Relaxed structures from a DFT study of HfCp2Cl2 adsorbed on amorphous HfO2 with 6.7 OH per nm²

They can include metastable forms and reference structures, such as a clean host or a free molecule. Learned potentials proposed many of the starting structures, and made any amorphous part.

A slab (C10Cl2H24Hf29O63), relaxed in r2SCAN+rVV10 with the first 49 atoms held:
128
Lattice="11.0452 0 0 -0.3012 10.8186 0 0 0 34" pbc="T T F"
H 3.936 6.808 5
O 4.146 7.473 5.655
H 0.503 1.544 6.021
H 2.618 3.776 6.006
O 1.034 0.885 6.479
O 1.971 3.436 6.627
H 6.892 8.544 6.691
O 1.544 9.102 6.869
O 9.528 8.735 7.066
Hf 3.057 7.979 7.209
H 4.377 10.627 7.22
O 2.018 6.307 7.3
O 4.565 9.685 7.311
O 6.901 8.257 7.61
Hf -0.088 9.996 7.559
O 10.165 4.413 7.75
Hf 2.333 1.742 7.914
O 4.261 1.958 7.916
Hf 1.026 4.792 7.981
H 6.879 6.044 7.958
O 9.872 0.572 8.287
O 6.962 5.309 8.578
O 7.571 2.533 8.751
Hf 8.725 8.243 8.782
O 1.72 0.124 8.932
Hf 5.617 9.168 9.042
O 1.548 3.061 9.13
Hf 8.717 4.309 9.109
O 3.958 7.954 9.117
Hf 5.618 2.347 9.356
O 9.403 6.454 9.389
O 10.53 9.066 9.431
O 5.564 0.263 9.567
Hf 8.797 1.012 9.78
O 7.66 9.826 9.836
O 0.983 5.385 9.872
O 5.046 4.194 9.951
O 6.887 7.56 9.973
O 9.74 2.813 10.215
Hf 6.206 5.764 10.69
O 1.466 8.172 10.661
Hf 0.733 10.249 10.7
Hf -0.152 6.857 10.828
Hf 0.517 3.438 10.92
O 7.726 4.499 10.956
O 4.279 2.079 11.061
O 6.846 1.814 11.203
Hf 3.387 7.977 11.179
O 5.192 9.052 11.168
O 9.988 0.151 11.238
O 0.994 1.48 11.343
O 4.168 6.112 11.325
Hf 5.162 0.302 11.641
O 10.3 5.037 11.595
O 2.801 10.172 11.556
Hf 4.02 4.007 11.754
O 9.408 8.085 11.8
Hf 7.381 8.697 11.754
O 2.088 3.862 12.17
O 6.722 6.892 12.47
O 6.687 10.451 12.514
Hf 7.474 3.129 12.604
O 5.757 4.238 12.61
O 0.457 9.899 12.732
O 0.398 6.86 12.923
Hf 10.795 1.063 12.977
O 8.855 1.703 13.157
O -0.069 3.152 13.223
O 3.026 8.104 13.246
O 4.421 0.175 13.531
Hf 10.226 5.139 13.581
O 8.269 4.731 13.758
Hf 10.165 8.586 13.756
Hf 2.255 10.084 13.76
H 5.783 4.883 13.923
O 7.953 8.759 13.851
O 3.2 5.177 14.026
O 1.564 1.22 14.092
O 6.569 1.866 14.091
Hf 7.935 0.159 14.153
Hf 1.864 3.323 14.174
O 3.891 2.842 14.363
Hf 7.435 6.691 14.379
Hf 1.944 6.795 14.376
O 9.643 10.524 14.391
O 9.477 6.826 14.637
O 0.748 5.047 14.836
O 5.875 5.319 14.843
O 0.999 8.612 14.867
Hf 4.952 1.31 15.111
O 3.136 10.65 15.713
O 6.255 10.687 15.71
Hf 4.208 4.637 15.815
Cl 9.094 2.64 16.036
O 6.727 7.578 16.03
H 6.16 9.763 16.004
O 2.984 6.445 16.168
O 2.335 3.598 16.282
H 0.036 0.552 16.433
H 2.572 10.63 16.49
O 5.082 2.785 16.631
H 1.679 4.23 16.597
H 6.134 7.072 16.606
H 10.712 5.153 16.884
H 3.185 6.905 16.987
H 5.72 2.769 17.356
C 10.958 0.658 17.502
O 4.908 5.475 17.526
H 8.164 5.36 17.669
C 10.34 4.93 17.876
H 8.8 10.313 17.888
H 1.596 1.997 18.058
H 5.487 5 18.125
C 9.914 0.097 18.267
C 8.99 5.042 18.291
C 0.728 1.429 18.363
Hf 9.579 2.584 18.381
H 1.115 4.275 18.978
C 0.051 4.458 18.969
Cl 7.313 2.031 19.062
C 10.101 0.488 19.617
C 8.917 4.66 19.645
C 0.204 1.306 19.68
C 10.21 4.276 20.067
H 8.022 4.617 20.245
H 9.458 0.225 20.443
H 0.617 1.755 20.57
H 10.481 3.94 21.056

A slab (C10Cl2H24Hf29O63), relaxed in r2SCAN+rVV10 with the first 49 atoms held:
128
Lattice="11.0452 0 0 -0.3012 10.8186 0 0 0 34" pbc="T T F"
H 3.936 6.808 5
O 4.146 7.473 5.655
H 0.503 1.544 6.021
H 2.618 3.776 6.006
O 1.034 0.885 6.479
O 1.971 3.436 6.627
H 6.892 8.544 6.691
O 1.544 9.102 6.869
O 9.528 8.735 7.066
Hf 3.057 7.979 7.209
H 4.377 10.627 7.22
O 2.018 6.307 7.3
O 4.565 9.685 7.311
O 6.901 8.257 7.61
Hf -0.088 9.996 7.559
O 10.165 4.413 7.75
Hf 2.333 1.742 7.914
O 4.261 1.958 7.916
Hf 1.026 4.792 7.981
H 6.879 6.044 7.958
O 9.872 0.572 8.287
O 6.962 5.309 8.578
O 7.571 2.533 8.751
Hf 8.725 8.243 8.782
O 1.72 0.124 8.932
Hf 5.617 9.168 9.042
O 1.548 3.061 9.13
Hf 8.717 4.309 9.109
O 3.958 7.954 9.117
Hf 5.618 2.347 9.356
O 9.403 6.454 9.389
O 10.53 9.066 9.431
O 5.564 0.263 9.567
Hf 8.797 1.012 9.78
O 7.66 9.826 9.836
O 0.983 5.385 9.872
O 5.046 4.194 9.951
O 6.887 7.56 9.973
O 9.74 2.813 10.215
Hf 6.206 5.764 10.69
O 1.466 8.172 10.661
Hf 0.733 10.249 10.7
Hf -0.152 6.857 10.828
Hf 0.517 3.438 10.92
O 7.726 4.499 10.956
O 4.279 2.079 11.061
O 6.846 1.814 11.203
Hf 3.387 7.977 11.179
O 5.192 9.052 11.168
O 9.986 0.151 11.24
O 0.994 1.48 11.343
O 4.169 6.112 11.325
Hf 5.16 0.301 11.64
O 10.3 5.038 11.595
O 2.801 10.173 11.556
Hf 4.02 4.007 11.753
O 9.408 8.085 11.8
Hf 7.381 8.697 11.754
O 2.089 3.864 12.169
O 6.722 6.893 12.47
O 6.687 10.451 12.513
Hf 7.475 3.129 12.604
O 5.758 4.237 12.609
O 0.457 9.9 12.732
O 0.398 6.861 12.923
Hf 10.796 1.063 12.978
O 8.856 1.704 13.163
O -0.068 3.153 13.22
O 3.026 8.106 13.245
O 4.423 0.176 13.531
Hf 10.226 5.139 13.581
O 8.269 4.732 13.756
Hf 10.165 8.585 13.755
O 7.953 8.759 13.85
Hf 2.256 10.086 13.76
H 5.784 4.882 13.92
O 3.203 5.18 14.026
O 1.567 1.221 14.09
O 6.573 1.868 14.096
Hf 7.934 0.157 14.152
Hf 1.865 3.323 14.172
O 3.893 2.844 14.359
Hf 7.436 6.691 14.379
Hf 1.945 6.796 14.375
O 9.643 10.523 14.391
O 9.477 6.827 14.636
O 0.751 5.048 14.833
O 5.877 5.319 14.841
O 0.999 8.613 14.868
Hf 4.953 1.313 15.11
O 3.137 10.652 15.713
O 6.258 10.692 15.714
Hf 4.21 4.641 15.813
Cl 9.173 2.672 16.041
O 6.726 7.577 16.029
H 6.163 9.769 16.011
O 2.981 6.445 16.17
O 2.34 3.597 16.279
H 10.94 0.416 16.468
H 2.573 10.628 16.491
O 5.082 2.788 16.631
H 1.682 4.227 16.596
H 6.131 7.072 16.603
H 10.78 5.17 16.885
H 3.18 6.907 16.988
H 5.727 2.779 17.35
C 10.902 0.592 17.535
O 4.914 5.483 17.522
H 8.25 5.404 17.71
H 1.606 1.927 17.877
C 10.423 4.95 17.883
H 5.505 5.013 18.113
H 8.751 10.333 18.134
C 0.755 1.393 18.281
C 9.08 5.075 18.318
C 9.906 0.114 18.41
Hf 9.642 2.611 18.391
H 1.206 4.265 18.953
C 0.144 4.463 18.963
Cl 7.362 2.096 19.058
C 0.334 1.365 19.638
C 10.204 0.588 19.716
C 9.023 4.689 19.673
C 10.318 4.289 20.074
H 8.136 4.655 20.285
H 0.827 1.857 20.462
H 9.62 0.401 20.604
H 10.599 3.947 21.058

A slab (C10Cl2H24Hf29O63), relaxed in r2SCAN+rVV10 with the first 49 atoms held:
128
Lattice="11.0452 0 0 -0.3012 10.8186 0 0 0 34" pbc="T T F"
H 3.936 6.808 5
O 4.146 7.473 5.655
H 0.503 1.544 6.021
H 2.618 3.776 6.006
O 1.034 0.885 6.479
O 1.971 3.436 6.627
H 6.892 8.544 6.691
O 1.544 9.102 6.869
O 9.528 8.735 7.066
Hf 3.057 7.979 7.209
H 4.377 10.627 7.22
O 2.018 6.307 7.3
O 4.565 9.685 7.311
O 6.901 8.257 7.61
Hf -0.088 9.996 7.559
O 10.165 4.413 7.75
Hf 2.333 1.742 7.914
O 4.261 1.958 7.916
Hf 1.026 4.792 7.981
H 6.879 6.044 7.958
O 9.872 0.572 8.287
O 6.962 5.309 8.578
O 7.571 2.533 8.751
Hf 8.725 8.243 8.782
O 1.72 0.124 8.932
Hf 5.617 9.168 9.042
O 1.548 3.061 9.13
Hf 8.717 4.309 9.109
O 3.958 7.954 9.117
Hf 5.618 2.347 9.356
O 9.403 6.454 9.389
O 10.53 9.066 9.431
O 5.564 0.263 9.567
Hf 8.797 1.012 9.78
O 7.66 9.826 9.836
O 0.983 5.385 9.872
O 5.046 4.194 9.951
O 6.887 7.56 9.973
O 9.74 2.813 10.215
Hf 6.206 5.764 10.69
O 1.466 8.172 10.661
Hf 0.733 10.249 10.7
Hf -0.152 6.857 10.828
Hf 0.517 3.438 10.92
O 7.726 4.499 10.956
O 4.279 2.079 11.061
O 6.846 1.814 11.203
Hf 3.387 7.977 11.179
O 5.192 9.052 11.168
O 9.989 0.15 11.237
O 0.995 1.481 11.344
O 4.168 6.112 11.325
Hf 5.162 0.302 11.641
O 10.3 5.037 11.595
O 2.801 10.172 11.556
Hf 4.019 4.008 11.753
O 9.408 8.085 11.8
Hf 7.38 8.698 11.754
O 2.088 3.862 12.171
O 6.722 6.892 12.47
O 6.687 10.451 12.515
Hf 7.473 3.128 12.604
O 5.756 4.238 12.61
O 0.457 9.899 12.732
O 0.398 6.86 12.923
Hf 10.795 1.063 12.977
O 8.854 1.702 13.153
O -0.07 3.153 13.226
O 3.025 8.104 13.246
O 4.42 0.176 13.531
Hf 10.226 5.14 13.58
O 8.27 4.729 13.761
Hf 10.164 8.586 13.755
Hf 2.255 10.084 13.76
H 5.784 4.881 13.924
O 7.953 8.76 13.85
O 3.199 5.176 14.028
O 1.564 1.221 14.093
O 6.568 1.866 14.09
Hf 7.936 0.16 14.155
Hf 1.863 3.324 14.176
O 3.891 2.843 14.369
Hf 7.434 6.692 14.379
Hf 1.944 6.795 14.377
O 9.644 10.523 14.39
O 9.476 6.827 14.636
O 0.746 5.048 14.838
O 5.876 5.318 14.845
O 0.998 8.612 14.868
Hf 4.952 1.308 15.112
O 3.134 10.651 15.713
O 6.253 10.686 15.709
Hf 4.208 4.636 15.816
Cl 9.081 2.59 16.031
O 6.721 7.584 16.025
H 6.159 9.762 16.003
O 2.985 6.446 16.169
O 2.333 3.601 16.285
H 0.082 0.551 16.434
H 2.568 10.634 16.49
O 5.081 2.783 16.634
H 1.679 4.238 16.597
H 6.13 7.078 16.602
H 10.697 5.121 16.888
H 3.187 6.906 16.987
H 5.717 2.761 17.36
C 10.998 0.654 17.502
O 4.909 5.475 17.527
H 8.126 5.292 17.606
C 10.303 4.899 17.872
H 8.869 10.262 17.884
H 1.601 2.035 18.063
H 5.485 5.001 18.13
C 9.966 0.068 18.265
C 8.941 4.994 18.252
C 0.745 1.446 18.366
Hf 9.567 2.546 18.377
H 1.059 4.285 19.026
C -0.007 4.45 18.989
Cl 7.315 1.942 19.053
C 10.138 0.464 19.615
C 8.839 4.622 19.607
C 0.219 1.313 19.682
C 10.127 4.26 20.065
H 7.93 4.569 20.183
H 9.499 0.187 20.439
H 0.616 1.774 20.573
H 10.377 3.937 21.064

A slab (C10Cl2H24Hf29O63), relaxed in r2SCAN+rVV10 with the first 49 atoms held:
128
Lattice="11.0452 0 0 -0.3012 10.8186 0 0 0 34" pbc="T T F"
H 3.936 6.808 5
O 4.146 7.473 5.655
H 0.503 1.544 6.021
H 2.618 3.776 6.006
O 1.034 0.885 6.479
O 1.971 3.436 6.627
H 6.892 8.544 6.691
O 1.544 9.102 6.869
O 9.528 8.735 7.066
Hf 3.057 7.979 7.209
H 4.377 10.627 7.22
O 2.018 6.307 7.3
O 4.565 9.685 7.311
O 6.901 8.257 7.61
Hf -0.088 9.996 7.559
O 10.165 4.413 7.75
Hf 2.333 1.742 7.914
O 4.261 1.958 7.916
Hf 1.026 4.792 7.981
H 6.879 6.044 7.958
O 9.872 0.572 8.287
O 6.962 5.309 8.578
O 7.571 2.533 8.751
Hf 8.725 8.243 8.782
O 1.72 0.124 8.932
Hf 5.617 9.168 9.042
O 1.548 3.061 9.13
Hf 8.717 4.309 9.109
O 3.958 7.954 9.117
Hf 5.618 2.347 9.356
O 9.403 6.454 9.389
O 10.53 9.066 9.431
O 5.564 0.263 9.567
Hf 8.797 1.012 9.78
O 7.66 9.826 9.836
O 0.983 5.385 9.872
O 5.046 4.194 9.951
O 6.887 7.56 9.973
O 9.74 2.813 10.215
Hf 6.206 5.764 10.69
O 1.466 8.172 10.661
Hf 0.733 10.249 10.7
Hf -0.152 6.857 10.828
Hf 0.517 3.438 10.92
O 7.726 4.499 10.956
O 4.279 2.079 11.061
O 6.846 1.814 11.203
Hf 3.387 7.977 11.179
O 5.192 9.052 11.168
O 9.979 0.155 11.246
O 0.993 1.476 11.339
O 4.175 6.113 11.329
Hf 5.157 0.301 11.631
O 10.295 5.043 11.595
O 2.803 10.174 11.552
Hf 7.379 8.697 11.75
Hf 4.027 4.005 11.766
O 9.402 8.091 11.788
O 2.094 3.872 12.165
O 6.729 6.886 12.471
O 6.685 10.456 12.503
Hf 7.483 3.131 12.606
O 5.769 4.238 12.617
O 0.457 9.901 12.729
O 0.388 6.875 12.919
Hf 10.797 1.064 12.981
O 8.857 1.706 13.188
O -0.066 3.155 13.188
O 3.019 8.107 13.241
O 4.431 0.169 13.527
Hf 10.224 5.144 13.582
Hf 10.159 8.584 13.742
O 8.273 4.708 13.787
O 7.944 8.761 13.84
Hf 2.257 10.077 13.754
H 5.8 4.859 13.946
O 3.211 5.199 14.022
Hf 7.93 0.147 14.14
O 1.571 1.219 14.085
O 6.585 1.874 14.121
Hf 1.851 3.326 14.168
O 3.899 2.859 14.319
Hf 7.424 6.689 14.379
Hf 1.932 6.795 14.379
O 9.639 10.513 14.387
O 9.462 6.833 14.622
O 0.759 5.052 14.802
O 5.887 5.3 14.865
O 0.994 8.62 14.864
Hf 4.932 1.327 15.083
O 3.147 10.646 15.704
O 6.265 10.694 15.725
Hf 4.182 4.665 15.814
O 6.671 7.631 15.985
H 6.157 9.756 15.976
Cl 9.783 2.566 16.085
H 0.34 0.161 16.244
O 2.354 3.578 16.249
O 2.98 6.465 16.163
H 2.591 10.61 16.488
O 5.026 2.778 16.636
H 6.082 7.123 16.563
H 1.675 4.082 16.719
H 3.13 6.893 17.009
C 0.413 0.258 17.318
H 7.258 1.137 17.547
H 5.449 2.782 17.497
O 4.889 5.497 17.525
H 2.05 1.743 17.583
H 7.606 3.808 17.664
C 1.324 1.073 18.026
H 9.487 9.784 18.018
H 5.533 5.093 18.108
C 10.293 10.465 18.255
C 7.645 1.697 18.388
Hf 10.112 2.072 18.415
C 7.814 3.109 18.462
Cl 0.33 4.044 18.962
C 1.047 0.936 19.412
C 11.002 0.054 19.555
C 8.12 1.143 19.594
C 8.399 3.413 19.704
H 8.12 0.094 19.845
H 8.694 4.393 20.041
H 1.559 1.451 20.21
C 8.619 2.197 20.399
H 10.255 10.563 20.488
H 9.062 2.099 21.379
